Relaxed surfaces of Ag2HgGeS4 (Pmn21)

Miller indices refer to the conventional cell with roughly a = 8.1 Å, b = 6.9 Å, c = 6.7 Å. A slab's termination, or an adsorbate's site, needn't be the most stable one. Unless it was free, the lattice is the bulk crystal's, which may come from another functional.

A (010) slab (8 Ag, 4 Ge, 4 Hg and 16 S atoms), relaxed in r2SCAN:
32
Lattice="6.6825 0 0 0 7.807 0 0 0 26.1802" pbc="T T F"
S 4.052 1.771 7.05
S 4.052 6.036 7.05
Ag 6.351 2.006 7.802
Ag 6.351 5.801 7.802
S 1.166 0 8.192
Ge 3.41 0 8.257
Hg 3.623 3.904 8.395
S 0.939 3.904 8.781
S 4.169 0 10.356
Hg 0.083 0 10.519
Ge 0.066 3.904 10.829
S 4.518 3.904 10.805
Ag 3.274 1.899 11.805
Ag 3.274 5.908 11.805
S 0.762 2.087 11.938
S 0.762 5.72 11.938
S 4.104 1.817 14.242
S 4.104 5.99 14.242
Ag 6.615 2.004 14.375
Ag 6.615 5.803 14.375
S 1.177 0 15.376
Ge 3.408 0 15.352
Hg 3.424 3.904 15.661
S 0.828 3.904 15.824
S 4.28 0 17.4
Hg 0.282 0 17.785
Ge 0.069 3.904 17.923
S 4.507 3.904 17.988
Ag 3.01 1.897 18.378
Ag 3.01 5.91 18.378
S 0.71 2.133 19.13
S 0.71 5.674 19.13

A (110) slab (8 Ag, 4 Ge, 4 Hg and 16 S atoms), relaxed in r2SCAN with the first 12 atoms held:
32
Lattice="6.6825 0 0 0 10.5497 0 0 0 23.7195" pbc="T T F"
S 4.096 7.641 10.026
Ag 6.608 7.491 10.167
S 0.755 3.131 10.867
Ag 3.267 2.976 11.003
S 4.139 0.582 11.187
Hg 0.034 0.656 11.269
Hg 3.375 7.005 12.451
S 0.798 7.079 12.532
Ag 6.608 4.685 12.716
S 4.096 4.53 12.852
Ag 3.267 0.17 13.553
S 0.755 0.02 13.694
S 0.727 2.522 7.158
S 4.063 10.242 7.597
Hg 3.042 1.964 7.786
Ag 6.374 0.416 7.944
S 0.575 5.878 8.341
Ge 0.01 3.838 8.835
S 4.43 3.821 8.791
Ag 2.916 5.774 8.899
S 1.136 9.665 9.561
Ge 3.369 9.705 9.653
Ge 0.028 8.505 14.066
S 4.477 8.545 14.158
Ag 6.257 1.887 14.82
S 1.088 3.84 14.928
Ge 3.351 3.823 14.884
S 3.916 1.783 15.378
Ag 3.033 7.244 15.775
Hg 6.383 5.697 15.933
S 0.722 7.969 16.122
S 4.068 5.139 16.561

A (230) slab (24 Ag, 12 Ge, 12 Hg and 48 S atoms), relaxed in r2SCAN with the first 50 atoms held:
96
Lattice="6.6825 0 0 0 27.3849 0 0 0 28.573" pbc="T T F"
Ag 6.608 21.213 11.246
Ag 3.267 2.833 11.259
Ag 6.608 7.424 11.304
Ge 0.035 14.327 11.287
S 0.755 16.447 11.31
S 4.096 21.035 11.349
S 4.488 14.369 11.358
Hg 3.375 23.541 11.43
S 0.798 23.598 11.524
S 4.139 10.802 13.004
Hg 0.034 10.859 13.098
S 0.755 13.365 13.178
S 4.096 17.953 13.217
S 1.147 20.031 13.17
Ge 3.376 20.074 13.24
Ag 3.267 26.976 13.223
Ag 6.608 4.182 13.268
Ag 3.267 13.187 13.282
Ag 6.608 17.778 13.327
Ge 0.035 24.68 13.31
S 0.755 26.801 13.333
S 4.096 4.004 13.372
S 4.488 24.723 13.381
Hg 3.375 6.51 13.453
S 0.798 6.567 13.547
S 4.139 21.156 15.026
Hg 0.034 21.213 15.12
S 4.096 0.922 15.24
S 1.147 3 15.192
Ag 3.267 9.945 15.246
S 0.755 23.719 15.201
Ag 6.608 0.747 15.35
Ge 3.376 3.043 15.263
Ge 0.035 7.649 15.333
Ag 6.608 14.536 15.291
Ag 3.267 23.541 15.305
S 4.488 7.692 15.403
S 0.755 9.77 15.356
S 4.096 14.358 15.395
Hg 3.375 16.864 15.475
S 0.798 16.921 15.569
S 4.139 4.125 17.049
Hg 0.034 4.182 17.143
S 0.755 6.688 17.224
S 1.147 13.354 17.215
Ag 3.267 6.51 17.327
S 4.096 11.276 17.263
Ge 3.376 13.397 17.286
Ag 3.267 20.299 17.269
Ag 6.608 24.89 17.314
S 4.02 0.21 7.287
S 0.723 3.128 7.371
Ag 6.298 0.961 7.704
Hg 3.027 2.411 7.923
S 1.097 26.732 9.04
S 3.966 24.514 9.108
S 4.395 4.095 9.225
S 0.565 6.189 9.194
Ge 3.34 26.631 9.194
Ge 6.659 4.098 9.258
S 4.061 10.579 9.304
S 0.761 13.391 9.389
Ag 6.383 11.181 9.75
Ag 6.292 24.857 9.723
Ag 2.9 6.008 9.777
Hg 3.095 12.803 9.954
S 4.087 0.418 10.955
Hg 0.01 0.519 11.084
S 0.706 3.01 11.113
S 1.149 9.658 11.139
S 4.124 7.586 11.248
Ge 3.379 9.683 11.237
Ag 3.077 16.298 11.75
Ag 6.418 11.425 16.823
Ge 0.037 18.04 17.336
S 0.783 20.137 17.325
S 4.49 18.065 17.434
S 4.047 24.714 17.46
Hg 3.351 27.204 17.489
S 0.746 27.305 17.618
Hg 6.436 14.921 18.619
Ag 3.041 16.542 18.823
Ag 6.241 21.716 18.796
Ag 2.951 2.866 18.85
S 4.102 14.332 19.184
S 0.72 17.144 19.269
S 1.053 23.628 19.348
Ge 3.318 23.626 19.315
Ge 6.681 1.092 19.379
S 3.906 21.535 19.379
S 4.438 0.992 19.533
S 0.625 3.209 19.465
Hg 6.368 25.312 20.65
Ag 2.957 26.763 20.869
S 4.065 24.596 21.202
S 0.679 0.128 21.286
